Relaxed structures from a DFT study of atomic F adsorbed on amorphous Al2O3 with 7.2 OH per nm²

They can include metastable forms and reference structures, such as a clean host or a free molecule. Learned potentials proposed many of the starting structures, and made any amorphous part.

A slab (Al36FH14O61, net moment 1 μB), relaxed in r2SCAN+rVV10 with the first 52 atoms held:
112
Lattice="10.3634 0 0 -0.0736 10.699 0 0 0 29" pbc="T T F"
H 0.559 4.656 5
H 9.607 0.713 5.199
H 5.632 10.403 5.731
O 0.467 5.129 5.829
O 9.748 10.666 5.761
H 9.216 6.821 6.071
O 5.081 10.394 6.52
H 5.85 3.325 6.611
H 1.074 0.032 6.696
O 8.667 6.339 6.703
O 9.895 2.857 6.856
O 7.309 9.059 6.923
O 7.394 1.112 7.008
O 5.21 2.731 7.013
O 2.407 3.369 7.13
Al 9.449 4.684 7.081
Al 1.776 5.05 7.104
O 2.843 6.349 7.106
Al 8.641 10.293 7.097
O 1.708 0.529 7.281
Al 1.059 2.227 7.485
Al 5.694 1.061 7.626
O 7.882 4.029 7.639
O 9.609 8.793 7.656
Al 8.473 2.212 7.85
Al 5.698 9.097 7.78
Al 8.071 7.673 7.858
O 3.776 9.044 8.201
Al 3.864 3.176 8.336
O 0.419 4.942 8.326
O 9.387 0.712 8.424
Al 3.141 7.388 8.432
O 4.031 1.361 8.509
O 6.329 7.542 8.528
Al 2.936 10.63 8.5
O 5.972 10.427 8.972
Al 6.879 4.149 9.114
O 0.801 2.328 9.245
O 5.134 4.168 9.174
Al 10.305 8.272 9.16
O 1.593 7.613 9.329
O 9.011 7.104 9.36
O 7.605 2.534 9.503
O 2.728 4.054 9.619
Al 0.226 0.58 9.739
O 4.096 6.629 9.674
Al 0.954 4.024 9.782
O 1.936 10.629 9.955
O 7.274 5.504 10.122
Al 5.875 6.843 10.183
O 9.971 9.604 10.252
Al 4.009 4.947 10.604
Al 5.886 10.121 10.644
Al 8.886 5.939 10.727
O 10.061 4.552 10.951
Al 8.019 1.816 11.091
Al 1.992 7.269 11.073
O 9.734 1.309 11.205
O 6.365 8.449 11.206
O 4.384 10.549 11.498
O 6.872 0.568 11.581
O 2.474 5.644 11.566
O 5.231 5.979 11.615
O 0.274 7.42 11.656
Al 2.55 10.393 11.682
O 4.503 3.584 11.785
Al 10.099 9.13 11.899
O 2.753 8.526 12.051
O 7.66 3.117 12.208
O 2.295 1.443 12.313
O 8.615 5.902 12.549
O 0.897 10.229 12.514
Al 0.379 1.211 12.718
Al 3.521 2.543 12.789
Al 6.03 3.345 12.79
Al 9.671 4.348 12.809
Al 7.068 8.483 12.89
O 8.814 8.609 12.942
Al 5.363 0.226 13.04
Al 2.253 5.396 13.298
Al 5.152 6.142 13.319
O 0.16 2.874 13.374
Al 9.95 7.023 13.431
O 5.076 1.909 13.489
O 0.551 5.49 13.546
O 2.596 3.712 13.801
O 6.623 9.98 13.79
H 1.661 3.343 13.894
O 6.012 4.708 13.894
O 3.502 6.546 13.873
O 6.484 7.149 13.861
Al 2.859 8.334 13.919
O 3.889 9.992 13.899
O 9.448 0.782 13.96
O 1.01 8.027 14.139
Al 7.59 5.635 14.342
O 8.615 4.1 14.406
Al 8.036 10.619 14.692
Al 9.259 2.445 14.773
O 8.938 6.814 14.935
H 3.9 10.04 14.873
H 0.89 8.241 15.074
O 7.665 1.564 15.333
H 8.659 7.665 15.342
O 3.014 8.588 15.68
O 8.407 9.378 15.849
H 7.009 1.906 15.942
O 7.449 4.987 16.12
F 10.166 2.51 16.176
H 3.174 7.845 16.26
H 8.269 5.231 16.578
H 8.929 9.607 16.619

A slab (Al36FH14O61, net moment 1 μB), relaxed in r2SCAN+rVV10 with the first 52 atoms held:
112
Lattice="10.3634 0 0 -0.0736 10.699 0 0 0 29" pbc="T T F"
H 0.559 4.656 5
H 9.607 0.713 5.199
H 5.632 10.403 5.731
O 0.467 5.129 5.829
O 9.748 10.666 5.761
H 9.216 6.821 6.071
O 5.081 10.394 6.52
H 5.85 3.325 6.611
H 1.074 0.032 6.696
O 8.667 6.339 6.703
O 9.895 2.857 6.856
O 7.309 9.059 6.923
O 7.394 1.112 7.008
O 5.21 2.731 7.013
O 2.407 3.369 7.13
Al 9.449 4.684 7.081
Al 1.776 5.05 7.104
O 2.843 6.349 7.106
Al 8.641 10.293 7.097
O 1.708 0.529 7.281
Al 1.059 2.227 7.485
Al 5.694 1.061 7.626
O 7.882 4.029 7.639
O 9.609 8.793 7.656
Al 8.473 2.212 7.85
Al 5.698 9.097 7.78
Al 8.071 7.673 7.858
O 3.776 9.044 8.201
Al 3.864 3.176 8.336
O 0.419 4.942 8.326
O 9.387 0.712 8.424
Al 3.141 7.388 8.432
O 4.031 1.361 8.509
O 6.329 7.542 8.528
Al 2.936 10.63 8.5
O 5.972 10.427 8.972
Al 6.879 4.149 9.114
O 0.801 2.328 9.245
O 5.134 4.168 9.174
Al 10.305 8.272 9.16
O 1.593 7.613 9.329
O 9.011 7.104 9.36
O 7.605 2.534 9.503
O 2.728 4.054 9.619
Al 0.226 0.58 9.739
O 4.096 6.629 9.674
Al 0.954 4.024 9.782
O 1.936 10.629 9.955
O 7.274 5.504 10.122
Al 5.875 6.843 10.183
O 9.971 9.604 10.252
Al 4.009 4.947 10.604
Al 5.892 10.127 10.65
Al 8.893 5.939 10.7
O 10.045 4.529 10.926
Al 8.026 1.822 11.092
Al 1.988 7.274 11.075
O 9.731 1.308 11.204
O 6.367 8.447 11.204
O 4.386 10.551 11.505
O 6.872 0.591 11.577
O 2.456 5.641 11.559
O 5.228 5.97 11.619
O 0.286 7.434 11.662
Al 2.551 10.386 11.684
O 4.507 3.58 11.789
Al 10.098 9.123 11.907
O 2.758 8.524 12.053
O 2.285 1.448 12.31
O 7.682 3.116 12.268
O 8.645 5.952 12.469
O 0.898 10.229 12.511
Al 0.388 1.215 12.704
Al 3.517 2.542 12.787
Al 6.018 3.355 12.815
Al 9.602 4.379 12.772
Al 7.06 8.442 12.895
O 8.809 8.639 12.98
Al 5.347 0.214 13.059
O 0.092 2.883 13.346
Al 2.216 5.398 13.29
Al 5.138 6.129 13.327
Al 9.892 6.998 13.435
O 5.069 1.907 13.497
O 0.512 5.463 13.563
H 1.607 3.338 13.809
O 2.55 3.702 13.777
O 6.62 9.965 13.769
O 5.974 4.689 13.944
O 3.475 6.532 13.866
O 6.439 7.152 13.887
Al 2.833 8.318 13.921
O 3.866 9.999 13.903
O 9.479 0.764 13.973
O 0.98 8.002 14.143
O 8.501 4.131 14.377
Al 9.169 2.43 14.672
Al 7.407 5.68 14.723
Al 8.07 10.541 14.657
H 3.865 10.023 14.88
O 8.899 6.753 14.952
H 0.857 8.226 15.076
O 7.66 1.506 15.294
H 8.692 7.579 15.441
O 2.993 8.585 15.676
O 8.477 9.337 15.833
H 7.004 1.833 15.912
O 9.886 2.981 16.176
H 0.211 3.651 16.166
F 6.874 5.605 16.306
H 3.266 7.872 16.251
H 8.547 9.531 16.767

A slab (Al36FH14O61, net moment 1 μB), relaxed in r2SCAN+rVV10 with the first 52 atoms held:
112
Lattice="10.3634 0 0 -0.0736 10.699 0 0 0 29" pbc="T T F"
H 0.559 4.656 5
H 9.607 0.713 5.199
H 5.632 10.403 5.731
O 0.467 5.129 5.829
O 9.748 10.666 5.761
H 9.216 6.821 6.071
O 5.081 10.394 6.52
H 5.85 3.325 6.611
H 1.074 0.032 6.696
O 8.667 6.339 6.703
O 9.895 2.857 6.856
O 7.309 9.059 6.923
O 7.394 1.112 7.008
O 5.21 2.731 7.013
O 2.407 3.369 7.13
Al 9.449 4.684 7.081
Al 1.776 5.05 7.104
O 2.843 6.349 7.106
Al 8.641 10.293 7.097
O 1.708 0.529 7.281
Al 1.059 2.227 7.485
Al 5.694 1.061 7.626
O 7.882 4.029 7.639
O 9.609 8.793 7.656
Al 8.473 2.212 7.85
Al 5.698 9.097 7.78
Al 8.071 7.673 7.858
O 3.776 9.044 8.201
Al 3.864 3.176 8.336
O 0.419 4.942 8.326
O 9.387 0.712 8.424
Al 3.141 7.388 8.432
O 4.031 1.361 8.509
O 6.329 7.542 8.528
Al 2.936 10.63 8.5
O 5.972 10.427 8.972
Al 6.879 4.149 9.114
O 0.801 2.328 9.245
O 5.134 4.168 9.174
Al 10.305 8.272 9.16
O 1.593 7.613 9.329
O 9.011 7.104 9.36
O 7.605 2.534 9.503
O 2.728 4.054 9.619
Al 0.226 0.58 9.739
O 4.096 6.629 9.674
Al 0.954 4.024 9.782
O 1.936 10.629 9.955
O 7.274 5.504 10.122
Al 5.875 6.843 10.183
O 9.971 9.604 10.252
Al 4.009 4.947 10.604
Al 5.878 10.12 10.642
Al 8.889 5.937 10.73
O 10.067 4.558 10.962
Al 8.016 1.808 11.084
Al 1.987 7.279 11.081
O 9.736 1.319 11.195
O 6.36 8.448 11.195
O 4.381 10.546 11.502
O 6.877 0.552 11.577
O 2.487 5.657 11.569
O 5.23 5.972 11.624
O 0.28 7.441 11.668
Al 2.545 10.402 11.683
O 4.498 3.578 11.774
Al 10.102 9.147 11.903
O 2.749 8.535 12.061
O 7.624 3.105 12.178
O 2.296 1.45 12.289
O 8.623 5.938 12.546
O 0.892 10.248 12.525
Al 0.377 1.236 12.707
Al 3.506 2.551 12.785
Al 6.016 3.304 12.76
Al 9.677 4.364 12.851
Al 7.078 8.51 12.872
Al 5.35 0.222 13.047
O 8.821 8.636 12.952
Al 2.258 5.405 13.301
Al 5.144 6.192 13.328
O 0.215 2.893 13.38
Al 9.956 7.048 13.447
O 5.058 1.907 13.485
O 0.562 5.523 13.553
H 1.629 3.349 13.836
O 2.589 3.72 13.79
O 6.5 7.166 13.813
O 6.618 9.989 13.793
O 9.398 0.847 13.908
O 5.996 4.712 13.855
O 3.499 6.566 13.881
Al 2.846 8.352 13.933
O 3.876 10.004 13.91
O 1.004 8.057 14.162
Al 7.645 5.665 14.308
O 8.639 4.146 14.374
Al 8.038 10.648 14.676
Al 9.244 2.504 14.753
H 3.893 10.048 14.885
O 8.934 6.82 14.958
H 0.89 8.245 15.103
O 7.625 1.581 15.345
H 8.648 7.66 15.376
O 3.02 8.597 15.694
O 8.435 9.43 15.846
O 6.657 5.404 15.904
H 7.171 1.726 16.176
F 10.11 2.463 16.186
H 6.861 4.524 16.254
H 3.226 7.859 16.266
H 9.003 9.662 16.582

A slab (Al36FH14O61, net moment 1 μB), relaxed in r2SCAN+rVV10 with the first 52 atoms held:
112
Lattice="10.3634 0 0 -0.0736 10.699 0 0 0 29" pbc="T T F"
H 0.559 4.656 5
H 9.607 0.713 5.199
H 5.632 10.403 5.731
O 0.467 5.129 5.829
O 9.748 10.666 5.761
H 9.216 6.821 6.071
O 5.081 10.394 6.52
H 5.85 3.325 6.611
H 1.074 0.032 6.696
O 8.667 6.339 6.703
O 9.895 2.857 6.856
O 7.309 9.059 6.923
O 7.394 1.112 7.008
O 5.21 2.731 7.013
O 2.407 3.369 7.13
Al 9.449 4.684 7.081
Al 1.776 5.05 7.104
O 2.843 6.349 7.106
Al 8.641 10.293 7.097
O 1.708 0.529 7.281
Al 1.059 2.227 7.485
Al 5.694 1.061 7.626
O 7.882 4.029 7.639
O 9.609 8.793 7.656
Al 8.473 2.212 7.85
Al 5.698 9.097 7.78
Al 8.071 7.673 7.858
O 3.776 9.044 8.201
Al 3.864 3.176 8.336
O 0.419 4.942 8.326
O 9.387 0.712 8.424
Al 3.141 7.388 8.432
O 4.031 1.361 8.509
O 6.329 7.542 8.528
Al 2.936 10.63 8.5
O 5.972 10.427 8.972
Al 6.879 4.149 9.114
O 0.801 2.328 9.245
O 5.134 4.168 9.174
Al 10.305 8.272 9.16
O 1.593 7.613 9.329
O 9.011 7.104 9.36
O 7.605 2.534 9.503
O 2.728 4.054 9.619
Al 0.226 0.58 9.739
O 4.096 6.629 9.674
Al 0.954 4.024 9.782
O 1.936 10.629 9.955
O 7.274 5.504 10.122
Al 5.875 6.843 10.183
O 9.971 9.604 10.252
Al 4.009 4.947 10.604
Al 5.901 10.103 10.647
Al 8.903 5.958 10.721
O 10.056 4.537 10.943
Al 7.999 1.804 11.083
Al 1.915 7.243 11.073
O 9.713 1.334 11.184
O 6.431 8.431 11.158
O 4.387 10.516 11.489
O 6.899 0.544 11.568
O 2.451 5.635 11.568
O 5.217 5.99 11.64
O 0.189 7.381 11.646
Al 2.526 10.38 11.719
O 4.474 3.592 11.773
Al 10.051 9.118 11.91
O 2.637 8.522 11.989
O 2.228 1.474 12.203
O 7.584 3.122 12.197
O 8.628 5.868 12.524
O 0.841 10.232 12.522
Al 0.354 1.205 12.677
Al 3.474 2.523 12.729
Al 5.957 3.375 12.81
Al 9.703 4.318 12.78
Al 6.983 8.497 12.909
O 8.772 8.613 12.992
Al 5.245 0.209 13.078
F 4.759 8.208 13.199
Al 2.243 5.327 13.304
O 0.169 2.847 13.374
Al 5.122 6.336 13.369
O 5.028 1.921 13.473
O 0.536 5.455 13.546
Al 9.968 7.016 13.481
H 1.591 3.264 13.798
O 2.545 3.634 13.786
Al 3.006 8.302 13.822
O 6.545 10.009 13.807
O 3.522 10.283 13.771
O 9.39 0.788 13.917
O 6.006 4.764 13.894
O 6.658 7.085 13.885
O 3.429 6.4 13.972
Al 7.642 5.614 14.086
O 1.044 7.998 14.131
O 8.566 4.052 14.308
Al 9.22 2.415 14.743
H 3.262 10.538 14.665
Al 8.012 10.579 14.665
O 8.94 6.633 14.98
H 0.902 8.38 15.004
O 7.667 1.52 15.374
H 8.609 7.459 15.387
O 3.168 8.633 15.576
O 8.422 9.339 15.812
H 7.081 1.786 16.081
H 3.136 7.869 16.153
O 10.068 2.627 16.251
H 0.424 3.258 16.306
H 8.776 9.582 16.667

A slab (Al36H14O61), relaxed in r2SCAN+rVV10 with the first 52 atoms held:
111
Lattice="10.3634 0 0 -0.0736 10.699 0 0 0 29" pbc="T T F"
H 0.559 4.656 5
H 9.607 0.713 5.199
H 5.632 10.403 5.731
O 0.467 5.129 5.829
O 9.748 10.666 5.761
H 9.216 6.821 6.071
O 5.081 10.394 6.52
H 5.85 3.325 6.611
H 1.074 0.032 6.696
O 8.667 6.339 6.703
O 9.895 2.857 6.856
O 7.309 9.059 6.923
O 7.394 1.112 7.008
O 5.21 2.731 7.013
O 2.407 3.369 7.13
Al 9.449 4.684 7.081
Al 1.776 5.05 7.104
O 2.843 6.349 7.106
Al 8.641 10.293 7.097
O 1.708 0.529 7.281
Al 1.059 2.227 7.485
Al 5.694 1.061 7.626
O 7.882 4.029 7.639
O 9.609 8.793 7.656
Al 8.473 2.212 7.85
Al 5.698 9.097 7.78
Al 8.071 7.673 7.858
O 3.776 9.044 8.201
Al 3.864 3.176 8.336
O 0.419 4.942 8.326
O 9.387 0.712 8.424
Al 3.141 7.388 8.432
O 4.031 1.361 8.509
O 6.329 7.542 8.528
Al 2.936 10.63 8.5
O 5.972 10.427 8.972
Al 6.879 4.149 9.114
O 0.801 2.328 9.245
O 5.134 4.168 9.174
Al 10.305 8.272 9.16
O 1.593 7.613 9.329
O 9.011 7.104 9.36
O 7.605 2.534 9.503
O 2.728 4.054 9.619
Al 0.226 0.58 9.739
O 4.096 6.629 9.674
Al 0.954 4.024 9.782
O 1.936 10.629 9.955
O 7.274 5.504 10.122
Al 5.875 6.843 10.183
O 9.971 9.604 10.252
Al 4.009 4.947 10.604
Al 5.85 10.075 10.638
Al 8.899 5.943 10.702
O 10.085 4.578 10.951
Al 7.991 1.728 11.057
Al 2.002 7.298 11.089
O 9.711 1.307 11.162
O 6.351 8.418 11.205
O 4.36 10.55 11.496
O 6.867 0.492 11.552
O 2.484 5.66 11.568
O 5.24 5.947 11.617
O 0.332 7.509 11.703
Al 2.53 10.393 11.689
O 4.495 3.557 11.773
Al 10.089 9.171 11.909
O 2.773 8.547 12.069
O 2.249 1.479 12.267
O 7.609 2.824 12.434
O 8.727 6.048 12.459
O 0.882 10.273 12.526
Al 0.367 1.261 12.664
Al 3.481 2.541 12.768
Al 5.95 3.32 12.842
Al 9.761 4.568 12.873
Al 7.075 8.443 12.894
O 8.814 8.696 12.991
Al 5.311 0.194 13.051
O 0.04 2.929 13.25
Al 2.303 5.442 13.305
Al 5.203 6.122 13.333
O 5.004 1.881 13.499
Al 9.936 7.115 13.479
O 0.626 5.607 13.626
O 9.309 0.838 13.795
O 2.57 3.725 13.782
O 6.571 9.949 13.785
H 1.638 3.387 13.879
O 5.976 4.657 13.942
O 3.547 6.569 13.87
O 6.506 7.13 13.874
Al 2.868 8.34 13.943
O 3.821 10.034 13.915
Al 8.673 2.543 13.99
O 1.021 8.116 14.202
O 8.631 4.264 14.339
Al 7.997 10.623 14.632
Al 7.5 5.627 14.752
H 3.839 10.064 14.892
O 8.935 6.85 14.989
O 7.54 1.641 15.151
H 0.959 8.195 15.164
H 8.666 7.683 15.423
H 6.839 2.007 15.694
O 3.066 8.553 15.711
O 8.41 9.518 15.887
H 3.517 7.877 16.216
O 6.834 5.495 16.347
H 8.925 9.782 16.648
H 7.307 5.899 17.073
